Relaxed point defects in Ti4MoC5 (R-3m)

Each is one defect in a periodic cell, named by the atoms that it adds and removes. Nearby atoms may have rearranged, and its site needn't be the most stable one. Unless it was free, the lattice is the bulk crystal's, which may come from another functional.

Sr in place of one Mo atom (C45Mo8SrTi36), relaxed in r2SCAN:
90
Lattice="4.5838 7.9393 0 -9.1676 0 0 -13.7513 -9.7036 12.5527" pbc="T T T"
Mo -6.068 0 0
Mo -3.099 0 0
Sr 0 0 0
Mo -4.584 2.649 0.009
Mo -7.614 2.686 0.002
Mo -1.553 2.686 0.002
C -4.584 0.892 1.29
C -7.518 0.951 1.329
C -1.649 0.951 1.329
C -6.103 3.524 1.291
C -3.064 3.524 1.291
C 0 3.538 1.265
C -4.584 6.036 1.33
C -1.519 6.17 1.265
C 1.519 6.17 1.265
Ti -4.584 -0.881 2.539
Ti -7.638 4.41 2.538
Ti -1.53 4.41 2.538
Ti -10.71 -0.891 2.553
Ti -7.625 -0.891 2.553
Ti -9.168 1.782 2.551
Ti -6.081 1.781 2.565
Ti -3.086 1.781 2.565
Ti -4.584 4.376 2.564
C -10.701 -2.649 3.778
C -7.634 -2.649 3.778
C -4.584 -2.646 3.765
C -9.168 -0.001 3.766
C -6.107 -0.004 3.777
C -3.061 -0.004 3.777
C -4.584 2.647 3.811
C -7.64 2.653 3.777
C -1.527 2.653 3.777
Ti -12.223 -1.765 5.032
Ti -9.168 -1.764 5.036
Ti -6.113 -1.765 5.032
Ti -10.695 0.881 5.033
Ti -7.64 0.881 5.033
Ti -4.584 0.876 5.049
Ti -9.168 3.529 5.028
Ti -6.116 3.533 5.048
Ti -3.051 3.533 5.048
C -12.223 -3.525 6.273
C -9.168 -3.525 6.283
C -6.112 -3.525 6.273
C -10.694 -0.882 6.276
C -7.641 -0.882 6.276
C -4.584 -0.882 6.276
C -12.223 1.761 6.28
C -9.168 1.76 6.269
C -6.112 1.761 6.28
Ti -15.284 -5.297 7.505
Ti -12.219 -5.297 7.505
Ti -9.168 -5.294 7.525
Ti -13.751 -2.64 7.503
Ti -10.695 -2.645 7.519
Ti -7.64 -2.645 7.519
Ti -12.223 0 7.521
Ti -9.168 0 7.517
Ti -6.113 0 7.521
C -13.751 -4.411 8.741
C -16.808 -4.417 8.776
C -10.695 -4.417 8.776
C -15.274 -1.76 8.776
C -12.229 -1.76 8.776
C -9.168 -1.763 8.786
C -13.751 0.882 8.788
C -10.701 0.884 8.775
C -7.634 0.884 8.775
Ti -16.805 -6.174 10.015
Ti -10.697 -6.174 10.015
Ti -13.751 -6.141 9.989
Ti -15.249 -3.546 9.987
Ti -12.254 -3.546 9.987
Ti -9.168 -3.546 10.002
Ti -13.751 -0.884 10.014
Ti -10.71 -0.874 10
Ti -7.625 -0.874 10
C -13.751 -7.8 11.223
C -16.686 -2.715 11.224
C -10.817 -2.715 11.224
C -19.854 -7.934 11.288
C -16.816 -7.934 11.288
C -18.335 -5.302 11.287
C -15.271 -5.288 11.261
C -12.232 -5.288 11.261
C -13.751 -2.656 11.263
Mo -13.751 -4.413 12.543
Mo -16.782 -4.45 12.551
Mo -10.721 -4.45 12.551
